Relaxed surfaces of AlW2O6 (P42/mnm)

Miller indices refer to the conventional cell with roughly a = 4.7 Å, c = 8.6 Å. A slab's termination, or an adsorbate's site, needn't be the most stable one. Unless it was free, the lattice is the bulk crystal's, which may come from another functional.

A (110) slab (8 Al, 48 O and 16 W atoms), relaxed in r2SCAN with the first 30 atoms held:
72
Lattice="6.5907 0 0 0 8.4958 0 0 0 27.6344" pbc="T T F"
Al 0 0 12.17
W 3.295 1.265 12.17
O 1.332 1.404 12.17
O 5.259 1.404 12.17
W 0 2.982 12.17
O 1.504 4.248 12.17
Al 3.295 4.248 12.17
O 5.086 4.248 12.17
W 0 5.513 12.17
O 1.332 7.092 12.17
O 5.259 7.092 12.17
W 3.295 7.23 12.17
O 3.295 2.844 13.501
O 3.295 5.652 13.501
O 3.295 0 13.674
O 0 0 13.961
O 0 2.844 14.133
O 0 5.652 14.133
Al 3.295 0 15.465
W 0 1.265 15.465
O 1.963 1.404 15.465
O 4.627 1.404 15.465
W 3.295 2.982 15.465
Al 0 4.248 15.465
O 1.791 4.248 15.465
O 4.8 4.248 15.465
W 3.295 5.513 15.465
O 1.963 7.092 15.465
O 4.627 7.092 15.465
W 0 7.23 15.465
O 0 0 7.532
O 0 2.881 7.619
O 0 5.614 7.619
O 2.056 1.418 8.657
O 4.535 1.418 8.657
W 0 1.47 8.683
W 0 7.026 8.683
O 2.056 7.077 8.657
O 4.535 7.077 8.657
O 1.777 4.248 8.828
O 4.814 4.248 8.828
Al 3.295 0 8.884
Al 0 4.248 8.9
W 3.295 3.004 9.007
W 3.295 5.492 9.007
O 0 0 10.116
O 0 2.815 10.184
O 0 5.681 10.184
O 3.295 0 10.636
O 3.295 2.868 10.861
O 3.295 5.628 10.861
O 0 2.868 16.774
O 0 5.628 16.774
O 0 0 16.999
O 3.295 0 17.519
O 3.295 2.815 17.451
O 3.295 5.681 17.451
W 0 3.004 18.627
W 0 5.492 18.627
Al 3.295 4.248 18.735
Al 0 0 18.75
O 1.519 4.248 18.806
O 5.072 4.248 18.806
O 1.239 1.418 18.977
O 5.351 1.418 18.977
W 3.295 1.47 18.952
W 3.295 7.026 18.952
O 1.239 7.077 18.977
O 5.351 7.077 18.977
O 3.295 2.881 20.016
O 3.295 5.614 20.016
O 3.295 0 20.103

A (111) slab (8 Al, 48 O and 16 W atoms), relaxed in r2SCAN with the first 27 atoms held:
72
Lattice="6.5907 0 0 3.2953 9.1125 0 0 0 27.6296" pbc="T T F"
O 3.295 6.081 11.31
W 6.591 2.757 11.634
O 6.591 8.899 11.911
O 5.259 4.229 12.205
O 7.923 4.229 12.205
W 3.295 4.358 12.255
O 3.295 8.671 12.499
Al 6.591 5.537 12.713
O 3.295 2.404 12.926
W 3.295 6.717 13.17
O 5.259 6.846 13.22
O 7.923 6.846 13.22
O 6.591 2.176 13.515
W 6.591 8.318 13.791
O 3.295 4.993 14.115
O 1.791 0.385 14.249
O 4.8 0.385 14.249
Al 6.591 0.385 14.249
O 6.591 4.89 14.382
W 3.295 1.565 14.706
O 3.295 7.708 14.983
O 1.963 3.037 15.277
O 4.627 3.037 15.277
W 6.591 3.166 15.327
O 6.591 7.479 15.572
Al 3.295 4.346 15.785
O 6.591 1.212 15.998
O 6.591 4.377 7.47
O 1.893 2.869 8.029
O 4.697 2.869 8.029
Al 6.591 2.719 8.298
O 6.591 7.208 8.396
W 3.295 3.776 8.681
O 6.591 1.078 8.903
O 2.091 5.417 8.909
O 4.5 5.417 8.909
W 6.591 5.427 8.915
O 3.295 0.746 9.573
Al 3.295 6.673 9.661
O 6.591 3.63 9.889
O 4.556 8.017 9.996
O 8.625 8.017 9.996
W 6.591 8.153 10.015
O 3.295 3.311 10.454
W 6.591 0.38 10.626
O 6.591 6.234 10.776
O 1.494 1.571 11.198
O 5.097 1.571 11.198
Al 3.295 1.551 11.292
W 6.591 5.467 16.23
O 4.621 5.617 16.301
O 8.561 5.617 16.301
O 3.295 1.048 16.66
W 3.295 7.128 16.836
O 6.591 3.718 17.21
Al 6.591 8.259 17.292
O 4.822 8.299 17.361
O 8.359 8.299 17.361
W 6.591 0.352 17.642
O 3.295 3.728 17.793
O 6.591 6.43 18.121
O 3.295 6.301 18.54
O 1.274 1.71 18.554
W 3.295 1.71 18.573
O 5.317 1.71 18.554
Al 6.591 2.979 18.798
O 3.295 -0.001 19.023
W 3.295 4.689 19.479
W 6.591 5.386 19.695
O 3.295 2.808 20.067
O 4.869 5.177 20.433
O 8.312 5.177 20.433

A (211) slab (12 Al, 72 O and 24 W atoms), relaxed in r2SCAN with the first 46 atoms held:
108
Lattice="10.4208 0 0 -4.1683 8.7477 0 0 0 28.1513" pbc="T T F"
W 1.042 0.509 11.6
O 2.905 3.249 11.567
W 4.168 4.883 11.6
O 0.621 4.801 11.848
O 5.595 6.225 11.761
O 7.77 1.895 11.937
O 2.905 0.523 12.236
Al 4.168 1.986 12.311
Al 7.295 6.36 12.311
O 5.432 3.45 12.386
O 0.566 2.078 12.685
O 3.547 7.919 12.774
O -1.427 6.495 12.861
W 7.295 3.464 13.022
W 0 7.837 13.022
O 5.432 0.723 13.054
O -3.547 8.024 13.204
O 3.547 5.192 13.442
W 7.295 1.005 13.625
O -1.263 3.746 13.592
W 0 5.379 13.625
O 1.427 6.722 13.785
O 6.873 5.298 13.872
O 3.602 2.391 13.961
O 9.157 1.019 14.26
Al 0 2.483 14.335
Al 3.126 6.857 14.335
O 1.263 3.946 14.41
O 6.819 2.574 14.709
O -0.621 8.415 14.798
O 4.825 6.992 14.885
W 3.126 3.96 15.046
W 6.252 8.334 15.046
O 1.263 1.22 15.079
O 2.705 8.521 15.228
O -0.621 5.689 15.467
W 3.126 1.502 15.649
O 4.989 4.242 15.616
W 6.252 5.876 15.649
O -2.741 7.218 15.809
O 2.705 5.794 15.897
O -0.566 2.888 15.985
O 4.989 1.516 16.285
Al 6.252 2.979 16.359
O 7.516 4.443 16.434
Al -1.042 7.353 16.359
O 5.207 3.965 7.512
O -2.723 8.112 7.812
O 3.402 2.11 8.018
O 5.712 0.913 8.084
Al 2.352 0.767 8.42
Al 5.223 5.399 8.579
O 6.942 5.539 8.642
W 5.064 2.552 8.683
O 1.577 6.871 8.834
W -2.03 6.855 9.112
O -0.638 8.328 9.064
O 4.603 6.903 9.154
O 7.168 2.768 9.304
O 1.461 4.08 9.495
W 1.252 8.448 9.558
W 8.281 4.413 9.662
O -0.595 5.697 9.688
O 1.487 1.361 9.81
O 4.739 4.237 9.856
O 7.218 0.095 10.135
O -0.869 2.916 10.174
Al 1.119 5.663 10.229
Al 8.321 1.559 10.304
O 4.801 1.624 10.384
O -2.723 7.391 10.758
O 9.599 0.245 10.88
W 1.079 2.961 10.949
O 2.736 5.998 10.915
W 4.2 7.342 10.954
O 0.702 7.594 11.189
O 7.696 4.726 11.401
O 2.671 3.069 16.775
O 9.896 0.131 16.921
O 7.486 1.736 17.036
W -1.105 4.405 17.044
O 0.613 7.476 17.018
W 6.254 0.065 17.076
O 2.743 0.281 17.249
W 2.092 6.33 17.541
O 5.655 6.196 17.576
W 9.261 1.933 17.738
O 0.773 4.764 17.721
O 3.498 7.685 17.827
O -1.397 6.258 17.911
O 5.669 3.451 18.055
Al 1.963 3.497 18.321
O 0.785 2.064 18.441
Al 5.129 7.91 18.537
O 3.068 4.955 18.66
O 5.631 0.846 18.77
O -1.389 3.55 18.769
W 1.963 0.491 18.93
O 8.828 0.829 19.139
W 5.193 5.107 19.232
O 3.047 2.25 19.357
W -2.217 6.868 19.442
W 4.899 2.459 19.471
O -3.731 8.136 19.52
O 6.989 5.444 19.769
O 4.573 6.647 19.886
O -1.042 8.281 20.133
O 5.377 3.667 20.738

A (210) slab (12 Al, 72 O and 24 W atoms), relaxed in r2SCAN with the first 48 atoms held:
108
Lattice="8.4958 0 0 0 10.4208 0 0 0 28.1055" pbc="T T F"
O 0 1.518 11.538
O 2.844 1.463 11.702
O 5.652 1.463 11.702
Al 0 8.337 11.923
W 2.982 8.337 11.923
W 5.513 8.337 11.923
O 2.844 4.789 12.145
O 5.652 4.789 12.145
O 0 4.735 12.308
O 1.404 9.6 12.344
O 7.092 9.6 12.344
O 4.248 9.764 12.399
W 1.265 1.042 12.965
Al 4.248 1.042 12.965
W 7.23 1.042 12.965
O 4.248 2.741 13.532
O 1.404 2.905 13.586
O 7.092 2.905 13.586
O 0 7.77 13.622
O 2.844 7.716 13.786
O 5.652 7.716 13.786
Al 0 4.168 14.007
W 2.982 4.168 14.007
W 5.513 4.168 14.007
O 2.844 0.621 14.229
O 5.652 0.621 14.229
O 0 0.566 14.392
O 1.404 5.432 14.429
O 7.092 5.432 14.429
O 4.248 5.595 14.483
W 1.265 7.295 15.049
Al 4.248 7.295 15.049
W 7.23 7.295 15.049
O 4.248 8.994 15.616
O 0 3.602 15.707
O 1.404 9.157 15.67
O 7.092 9.157 15.67
O 2.844 3.547 15.87
O 5.652 3.547 15.87
Al 0 0 16.092
W 2.982 0 16.092
W 5.513 0 16.092
O 2.844 6.873 16.313
O 5.652 6.873 16.313
O 1.404 1.263 16.513
O 7.092 1.263 16.513
O 0 6.819 16.476
O 4.248 1.427 16.567
O 0 8.881 7.614
O 2.767 9.452 7.627
O 5.728 9.452 7.627
Al 4.248 9.363 8.709
W 1.339 9.556 8.807
W 7.157 9.556 8.807
O 4.248 0.7 9.139
O 1.372 1.002 9.156
O 7.124 1.002 9.156
O 2.769 5.533 9.711
O 5.727 5.533 9.711
O 0 6.084 9.68
W 3.033 2.055 9.943
W 5.462 2.055 9.943
Al 0 2.189 9.917
O 2.832 8.927 9.995
O 5.664 8.927 9.995
O 1.402 3.33 10.072
O 7.094 3.33 10.072
O 4.248 3.545 10.22
O 0 8.96 10.161
W 1.335 5.274 10.823
Al 4.248 5.255 10.798
W 7.161 5.274 10.823
O 4.248 6.921 11.408
O 1.41 7.105 11.555
O 7.086 7.105 11.555
Al 4.248 3.135 17.035
W 1.211 3.106 17.149
W 7.285 3.106 17.149
O 4.248 4.737 17.847
O 1.39 4.981 17.947
O 7.106 4.981 17.947
O 0 9.75 18.037
O 2.834 9.784 17.99
O 5.661 9.784 17.99
Al 0 6.23 18.144
W 3.01 6.262 18.055
W 5.485 6.262 18.055
O 2.843 2.715 18.399
O 5.653 2.715 18.399
O 0 2.579 18.628
O 1.416 7.336 18.746
O 7.08 7.336 18.746
O 4.248 7.639 18.737
Al 4.248 9.394 19.236
W 1.476 9.259 19.384
W 7.02 9.259 19.384
O 4.248 0.654 19.944
O 1.438 0.76 20.081
O 7.058 0.76 20.081
W 2.899 2.112 20.143
W 5.596 2.112 20.143
Al 0 2.08 20.327
O 2.875 8.935 20.411
O 5.621 8.935 20.411
O 0 8.902 20.471
O 1.466 3.05 20.869
O 7.03 3.05 20.869
O 4.248 2.783 21.352
